Relaxed surfaces of Sc2Ge2O7 (C2/m)

Miller indices refer to the conventional cell with roughly a = 6.6 Å, b = 8.7 Å, c = 4.9 Å, beta = 102.5°. A slab's termination, or an adsorbate's site, needn't be the most stable one. Unless it was free, the lattice is the bulk crystal's, which may come from another functional.

A (110) slab with H2O added as an adsorbate (Ge8H2O29Sc8), relaxed in r2SCAN with the first 14 atoms held:
47
Lattice="-4.1996 5.4018 0 -5.6421 -5.4018 0 0 0 24.3188" pbc="T T F"
O -7.59 2.007 6.158
O -2.669 2.006 6.157
O -5.774 -0.534 6.475
O -0.852 -0.534 6.474
Sc -4.841 -2.253 6.938
Sc -4.12 3.149 6.938
Ge -6.618 0.87 7.059
Ge -1.697 0.87 7.058
O -6.149 -3.486 7.906
O -5.427 1.916 7.907
O -7.775 0.365 8.287
O -2.853 0.365 8.287
O -4.2 -2.039 8.819
O -3.479 3.363 8.819
Ge -8.153 -0.767 9.539
Ge -3.231 -0.766 9.538
Sc -5.608 -3.256 9.939
Sc -4.901 2.154 9.932
O -6.742 -1.462 10.293
O -1.828 -1.463 10.3
O -9.132 0.25 10.577
O -4.214 0.255 10.571
O -1.441 1.36 11.248
O -6.357 1.374 11.262
O -4.547 -2.331 11.534
O -3.836 3.067 11.519
Sc -5.681 -0.537 11.863
Sc -0.765 -0.546 11.894
Ge -3.114 -2.98 12.298
Ge -2.431 2.373 12.278
O -7.11 -1.745 12.998
O -2.164 -1.709 13.029
O -7.691 1.289 13.562
O -2.793 1.266 13.556
O -5.161 -0.308 13.884
O -4.404 5.126 13.885
Ge -8.883 0.775 14.725
Ge -3.988 0.751 14.743
Sc -6.451 -1.525 14.854
Sc -5.707 3.928 14.987
O -4.842 2.141 15.318
O -5.545 -3.248 15.37
O -7.921 -0.364 15.688
O -3.06 -0.376 15.685
H -3.662 4.677 16.681
O -4.645 4.628 16.812
H -0.74 0.075 17.16

A (110) slab with H2O added as an adsorbate (Ge8H2O29Sc8), relaxed in r2SCAN with the first 14 atoms held:
47
Lattice="-4.1996 5.4018 0 -5.6421 -5.4018 0 0 0 24.3188" pbc="T T F"
O -7.59 2.007 6.158
O -2.669 2.006 6.157
O -5.774 -0.534 6.475
O -0.852 -0.534 6.474
Sc -4.841 -2.253 6.938
Sc -4.12 3.149 6.938
Ge -6.618 0.87 7.059
Ge -1.697 0.87 7.058
O -6.149 -3.486 7.906
O -5.427 1.916 7.907
O -7.775 0.365 8.287
O -2.853 0.365 8.287
O -4.2 -2.039 8.819
O -3.479 3.363 8.819
Ge -8.151 -0.771 9.533
Ge -3.227 -0.768 9.529
Sc -4.922 2.173 9.946
Sc -5.593 -3.257 9.952
O -6.727 -1.456 10.267
O -1.818 -1.454 10.277
O -4.211 0.272 10.546
O -9.135 0.245 10.567
O -1.435 1.376 11.283
O -6.378 1.393 11.352
O -3.828 3.056 11.528
O -4.541 -2.346 11.57
Sc -5.65 -0.506 11.809
Sc -0.764 -0.554 11.875
Ge -2.396 2.432 12.296
Ge -3.161 -3.013 12.437
O -7.091 -1.634 12.952
O -2.188 -1.681 13.053
O -2.691 1.452 13.698
O -5.116 -0.104 13.791
O -7.785 1.349 13.771
O -4.354 5.138 13.793
Sc -6.353 -1.344 14.749
Ge -3.982 0.905 14.764
Ge -4.922 -4.567 14.882
Sc -1.528 -1.341 14.993
O -5.571 -2.996 15.324
O -4.841 2.279 15.383
O -3.156 -0.308 15.694
O -7.793 -0.204 15.783
O -0.367 -0.039 16.285
H -8.285 -0.523 16.554
H -0.958 0.599 16.697

A (110) slab with NH3 added as an adsorbate (Ge8H3NO28Sc8), relaxed in r2SCAN with the first 14 atoms held:
48
Lattice="-4.1996 5.4018 0 -5.6421 -5.4018 0 0 0 24.3188" pbc="T T F"
O -7.59 2.007 6.158
O -2.669 2.006 6.157
O -5.774 -0.534 6.475
O -0.852 -0.534 6.474
Sc -4.841 -2.253 6.938
Sc -4.12 3.149 6.938
Ge -6.618 0.87 7.059
Ge -1.697 0.87 7.058
O -6.149 -3.486 7.906
O -5.427 1.916 7.907
O -7.775 0.365 8.287
O -2.853 0.365 8.287
O -4.2 -2.039 8.819
O -3.479 3.363 8.819
Ge -8.156 -0.765 9.538
Ge -3.227 -0.768 9.54
Sc -5.615 -3.258 9.943
Sc -4.895 2.156 9.93
O -6.747 -1.467 10.287
O -1.82 -1.456 10.304
O -9.139 0.246 10.578
O -4.208 0.259 10.57
O -6.357 1.382 11.238
O -1.442 1.345 11.281
O -4.546 -2.322 11.516
O -3.832 3.058 11.533
Sc -5.687 -0.527 11.85
Sc -0.754 -0.558 11.912
Ge -3.121 -2.983 12.282
Ge -2.427 2.374 12.3
O -7.088 -1.743 12.986
O -2.174 -1.718 13.031
O -7.723 1.241 13.492
O -2.783 1.342 13.646
O -5.153 -0.288 13.855
O -4.414 5.107 13.931
Ge -8.85 0.751 14.733
Sc -6.414 -1.539 14.838
Ge -4.02 0.766 14.761
Sc -1.54 -1.467 15
O -5.486 -3.255 15.371
O -4.912 2.123 15.369
O -7.849 -0.367 15.664
O -3.115 -0.386 15.699
H -3.711 4.575 16.907
N -4.728 4.524 17.017
H -0.86 -0.003 17.407
H -4.935 3.785 17.68

A (110) slab with NH3 added as an adsorbate (Ge8H3NO28Sc8), relaxed in r2SCAN with the first 14 atoms held:
48
Lattice="-4.1996 5.4018 0 -5.6421 -5.4018 0 0 0 24.3188" pbc="T T F"
O -7.59 2.007 6.158
O -2.669 2.006 6.157
O -5.774 -0.534 6.475
O -0.852 -0.534 6.474
Sc -4.841 -2.253 6.938
Sc -4.12 3.149 6.938
Ge -6.618 0.87 7.059
Ge -1.697 0.87 7.058
O -6.149 -3.486 7.906
O -5.427 1.916 7.907
O -7.775 0.365 8.287
O -2.853 0.365 8.287
O -4.2 -2.039 8.819
O -3.479 3.363 8.819
Ge -8.156 -0.765 9.537
Ge -3.228 -0.768 9.54
Sc -5.616 -3.257 9.943
Sc -4.895 2.157 9.93
O -6.747 -1.467 10.286
O -1.82 -1.456 10.301
O -9.137 0.247 10.577
O -4.209 0.259 10.57
O -6.359 1.382 11.239
O -1.443 1.345 11.281
O -4.547 -2.323 11.517
O -3.832 3.058 11.531
Sc -0.753 -0.557 11.91
Sc -5.687 -0.527 11.85
Ge -3.12 -2.981 12.283
Ge -2.427 2.374 12.299
O -7.089 -1.743 12.986
O -2.175 -1.711 13.027
O -7.716 1.254 13.503
O -2.786 1.343 13.645
O -5.156 -0.286 13.855
O -4.409 5.106 13.926
Ge -8.848 0.747 14.734
Sc -6.412 -1.543 14.838
Ge -4.022 0.769 14.761
Sc -1.543 -1.465 14.995
O -5.49 -3.264 15.377
O -4.912 2.129 15.37
O -7.846 -0.373 15.661
O -3.12 -0.386 15.698
H -3.717 4.572 16.92
N -4.736 4.566 17.001
H -0.842 0.075 17.322
H -4.994 3.884 17.705
